Relaxed structures: R-3m LaCuO2(01-12) on F-43m CdS(100)

3 cells of LaCuO2(01-12) on 4 of CdS(100), with [01-1-1] along [001]; the film is strained by +2.0% and −3.2% in the plane and +1.1% along its normal. The learned potential PET-MAD placed the film on the substrate, for up to three pairs of terminations. DFT then relaxed up to 6 Å on each side of the interface, with the rest of the substrate held and the rest of the film rigid, and the same atoms of each slab alone.

The interface (32 Cd, 18 Cu, 18 La, 36 O and 32 S atoms), relaxed in r2SCAN+rVV10:
136
Lattice="4.1451 4.1451 0 -8.2902 8.2902 0 0 0 53.76" pbc="T T F"
Cd 0.002 8.282 7.007
Cd -4.143 12.427 7.007
S -1.817 4.143 7.208
S 1.823 4.144 7.211
S -5.963 8.288 7.208
S -2.323 8.289 7.211
Cd -2.072 2.071 8.701
Cd -6.217 6.216 8.701
Cd -2.072 6.214 8.698
Cd -6.217 10.359 8.698
S 0.001 2.061 10.184
S -4.144 6.206 10.184
S 0 6.23 10.183
S -4.145 10.375 10.183
Cd 0 0 11.633
Cd -4.145 4.145 11.633
Cd 0 4.145 11.633
Cd -4.145 8.29 11.633
S -2.072 4.145 13.099
S 2.072 4.145 13.099
S -6.218 8.29 13.099
S -2.072 8.29 13.099
Cd -2.072 2.072 14.564
Cd 2.072 2.072 14.564
Cd -6.218 6.218 14.564
Cd -2.072 6.218 14.564
S 0 2.072 16.03
S -4.145 6.218 16.03
S 0 6.218 16.03
S -4.145 10.363 16.03
Cd 0 0 17.495
Cd -4.145 4.145 17.495
Cd 0 4.145 17.495
Cd -4.145 8.29 17.495
S -2.072 4.145 18.961
S 2.072 4.145 18.961
S -6.218 8.29 18.961
S -2.072 8.29 18.961
Cd -2.072 2.072 20.426
Cd 2.072 2.072 20.426
Cd -6.218 6.218 20.426
Cd -2.072 6.218 20.426
S 0 2.072 21.892
S -4.145 6.218 21.892
S 0 6.218 21.892
S -4.145 10.363 21.892
Cd 0 0 23.357
Cd -4.145 4.145 23.357
Cd 0 4.145 23.357
Cd -4.145 8.29 23.357
S 2.058 4.186 24.775
S -2.086 8.236 24.833
S -6.202 8.316 24.771
S -2.068 4.187 24.861
Cd -6.144 10.419 26.202
Cd -2.171 10.365 26.187
Cd 2.047 6.231 26.274
Cd -2.099 6.231 26.419
S 0.064 1.683 27.565
S -4.298 6.087 27.698
S -4.141 10.694 27.799
S 0.045 6.28 27.901
Cd -4.591 8.397 28.37
Cd 0.058 3.927 28.503
O -5.915 8.262 30.183
O -0.58 2.856 30.409
O -3.229 5.349 30.509
La 0.073 0.473 30.626
La -2.896 3.139 30.73
La -5.462 5.929 30.715
Cu -4.804 9.423 30.996
Cu 0.699 3.866 31.119
Cu -2.146 6.603 31.089
O 1.988 5.007 31.521
O -3.627 10.664 31.499
O -0.977 7.846 31.559
O 0.361 0.763 32.974
O -5.219 6.271 33.04
O -2.487 3.469 33.072
Cu 1.516 1.938 33.69
Cu -1.288 4.65 33.739
Cu -4.047 7.45 33.735
La 2.229 5.394 33.869
La -0.588 8.137 33.883
La -3.332 10.92 33.85
O 2.639 3.064 34.527
O -0.138 5.785 34.527
O -2.917 8.591 34.538
O 2.278 5.476 36.278
O -0.485 8.239 36.278
O -3.249 11.003 36.278
Cu -0.696 2.483 36.976
La 2.758 3.176 36.975
Cu -3.46 5.247 36.976
La -0.005 5.939 36.975
Cu -6.223 8.01 36.976
La -2.769 8.702 36.975
O 0.472 3.64 37.67
O -2.292 6.404 37.67
O -5.055 9.167 37.67
O 2.829 3.264 39.402
O 0.066 6.027 39.402
O -2.697 8.791 39.402
Cu -0.145 0.271 40.1
Cu -2.908 3.035 40.1
La 0.546 3.727 40.099
Cu -5.672 5.798 40.1
La -2.217 6.49 40.099
La -4.981 9.254 40.099
O 1.023 1.429 40.794
O -1.74 4.192 40.794
O -4.504 6.955 40.794
O 0.655 3.831 42.508
O -2.109 6.595 42.508
O -4.872 9.358 42.508
La 1.135 1.546 43.216
La -1.628 4.309 43.216
Cu 1.815 4.988 43.23
La -4.391 7.072 43.216
Cu -0.949 7.751 43.23
Cu -3.712 10.515 43.23
O -1.165 2.005 43.943
O -3.929 4.769 43.943
O -6.692 7.532 43.943
O 1.27 1.68 45.583
O -1.494 4.443 45.583
O -4.257 7.206 45.583
Cu 2.466 2.873 46.157
Cu -0.297 5.637 46.157
Cu -3.061 8.4 46.157
La -1.089 2.079 46.275
La -3.853 4.842 46.275
La -6.616 7.606 46.275
O 3.634 4.036 46.825
O 0.871 6.8 46.825
O -1.893 9.563 46.825

The strained slab of R-3m LaCuO2(01-12) alone (18 Cu, 18 La and 36 O atoms), relaxed in r2SCAN+rVV10:
72
Lattice="4.1451 4.1451 0 -8.2902 8.2902 0 0 0 30.24" pbc="T T F"
O -0.393 2.818 6.792
O -3.158 5.582 6.792
O -5.921 8.344 6.792
La 0.183 0.633 7.372
La -2.58 3.397 7.373
La -5.345 6.159 7.372
Cu 0.773 3.984 7.455
Cu -1.991 6.747 7.455
Cu -4.755 9.51 7.455
O 1.96 5.173 8.045
O -0.802 7.935 8.044
O -3.567 10.698 8.044
O 0.274 0.722 9.703
O -2.49 3.486 9.703
O -5.254 6.248 9.702
Cu 1.434 1.883 10.408
Cu -1.329 4.647 10.409
La 2.107 5.318 10.433
Cu -4.093 7.409 10.408
La -0.657 8.081 10.432
La -3.421 10.844 10.432
O 2.585 3.033 11.138
O -0.178 5.796 11.138
O -2.942 8.559 11.138
O 2.234 5.453 12.864
O -0.529 8.216 12.864
O -3.293 10.979 12.864
Cu -0.74 2.46 13.561
La 2.714 3.152 13.561
Cu -3.504 5.223 13.561
La -0.05 5.916 13.561
Cu -6.267 7.987 13.561
La -2.813 8.679 13.561
O 0.427 3.617 14.255
O -2.336 6.381 14.255
O -5.099 9.144 14.255
O 2.785 3.241 15.988
O 0.022 6.004 15.988
O -2.741 8.767 15.988
Cu -0.189 0.248 16.686
Cu -2.952 3.011 16.686
La 0.502 3.704 16.685
Cu -5.716 5.774 16.686
La -2.262 6.467 16.685
La -5.025 9.23 16.685
O 0.979 1.405 17.38
O -1.784 4.168 17.38
O -4.548 6.932 17.38
O 0.611 3.808 19.094
O -2.153 6.571 19.094
O -4.916 9.335 19.094
La 1.091 1.522 19.801
La -1.672 4.286 19.801
Cu 1.771 4.965 19.815
La -4.436 7.049 19.801
Cu -0.993 7.728 19.815
Cu -3.756 10.491 19.815
O -1.209 1.982 20.529
O -3.973 4.745 20.529
O -6.736 7.509 20.529
O 1.225 1.656 22.168
O -1.538 4.42 22.168
O -4.301 7.183 22.168
Cu 2.422 2.85 22.743
Cu -0.342 5.613 22.743
Cu -3.105 8.377 22.743
La -1.133 2.055 22.861
La -3.897 4.819 22.861
La -6.66 7.582 22.861
O 3.59 4.013 23.411
O 0.827 6.776 23.411
O -1.937 9.54 23.411

The interface (32 Cd, 18 Cu, 18 La, 36 O and 32 S atoms), relaxed in r2SCAN+rVV10:
136
Lattice="4.1451 4.1451 0 -8.2902 8.2902 0 0 0 56" pbc="T T F"
S 1.972 4.136 7.306
S -2.173 8.281 7.306
Cd 2.097 2.537 9.064
Cd 2.101 5.748 9.053
Cd -2.048 6.682 9.064
Cd -2.044 9.894 9.053
S 0.008 2.068 10.467
S -4.137 6.213 10.467
S 0.016 6.221 10.464
S -4.129 10.366 10.464
Cd -4.126 4.144 11.941
Cd -0.021 4.146 11.936
Cd -8.271 8.289 11.941
Cd -4.167 8.291 11.936
S -2.072 4.145 13.394
S 2.072 4.145 13.394
S -6.218 8.29 13.394
S -2.072 8.29 13.394
Cd -2.072 2.072 14.859
Cd 2.072 2.072 14.859
Cd -6.218 6.218 14.859
Cd -2.072 6.218 14.859
S 0 2.072 16.325
S -4.145 6.218 16.325
S 0 6.218 16.325
S -4.145 10.363 16.325
Cd 0 0 17.79
Cd -4.145 4.145 17.79
Cd 0 4.145 17.79
Cd -4.145 8.29 17.79
S -2.072 4.145 19.256
S 2.072 4.145 19.256
S -6.218 8.29 19.256
S -2.072 8.29 19.256
Cd -2.072 2.072 20.721
Cd 2.072 2.072 20.721
Cd -6.218 6.218 20.721
Cd -2.072 6.218 20.721
S 0 2.072 22.187
S -4.145 6.218 22.187
S 0 6.218 22.187
S -4.145 10.363 22.187
Cd 0 0 23.652
Cd -4.145 4.145 23.652
Cd 0 4.145 23.652
Cd -4.145 8.29 23.652
S -2.072 4.145 25.118
S 2.072 4.145 25.118
S -6.218 8.29 25.118
S -2.072 8.29 25.118
Cd 2.051 6.213 26.489
Cd -5.967 10.364 26.539
Cd -2.216 6.241 26.589
Cd -2.089 10.334 26.66
S 0.064 1.871 27.733
S -0.011 6.46 27.937
S -4.09 10.546 28.154
S -4.126 6.064 28.27
Cd -0.139 4.151 28.638
Cd -4.777 8.363 29.089
Cd -3.751 3.988 29.892
Cd -0.423 1.004 30.107
S -1.355 3.495 30.652
S -6.448 8.592 30.82
O -0.287 7.303 31.828
O 2.553 4.446 31.902
O -3.019 9.848 32.128
Cu -3.269 4.283 32.702
La 0.289 4.964 32.691
Cu -5.963 6.928 32.727
La -5.182 10.454 32.679
Cu -0.493 1.464 32.83
La -2.5 7.754 32.787
O 0.701 2.682 33.427
O -2.031 5.385 33.428
O -4.77 8.081 33.489
O 0.441 5.123 35.018
O -2.316 7.845 35.106
O -5.096 10.609 35.052
Cu 1.617 6.267 35.733
La 0.911 2.796 35.804
La -1.867 5.545 35.822
La -4.655 8.298 35.816
Cu -1.15 9.004 35.803
Cu -3.948 11.787 35.76
O -1.385 3.255 36.508
O -4.145 6.013 36.529
O -6.949 8.792 36.514
O 1.04 2.938 38.247
O -1.723 5.701 38.247
O -4.487 8.464 38.247
La -1.243 3.401 38.944
Cu 2.211 4.09 38.945
La -4.007 6.164 38.944
Cu -0.552 6.853 38.945
La -6.77 8.927 38.944
Cu -3.316 9.617 38.945
O -0.766 1.102 39.639
O -3.53 3.865 39.639
O -6.293 6.629 39.639
O -1.172 3.489 41.371
O -3.935 6.252 41.371
O -6.699 9.016 41.371
La -0.692 1.188 42.069
La -3.455 3.952 42.069
Cu -0.001 4.641 42.069
La -6.219 6.715 42.069
Cu -2.764 7.405 42.069
Cu -5.528 10.168 42.069
O 1.167 5.798 42.763
O -1.597 8.562 42.763
O -4.36 11.325 42.763
O -0.583 1.293 44.478
O -3.346 4.056 44.478
O -6.11 6.819 44.478
Cu 0.577 2.45 45.199
Cu -2.186 5.213 45.199
La 1.279 5.916 45.185
Cu -4.95 7.976 45.199
La -1.484 8.679 45.185
La -4.248 11.443 45.185
O 1.742 3.612 45.913
O -1.021 6.375 45.913
O -3.785 9.139 45.913
O 1.413 6.05 47.552
O -1.35 8.813 47.552
O -4.113 11.576 47.552
Cu -1.535 3.099 48.127
Cu -4.299 5.862 48.127
Cu -7.062 8.625 48.127
La 1.818 3.686 48.244
La -0.945 6.449 48.244
La -3.709 9.212 48.244
O -0.367 4.261 48.794
O -3.131 7.025 48.794
O -5.894 9.788 48.794
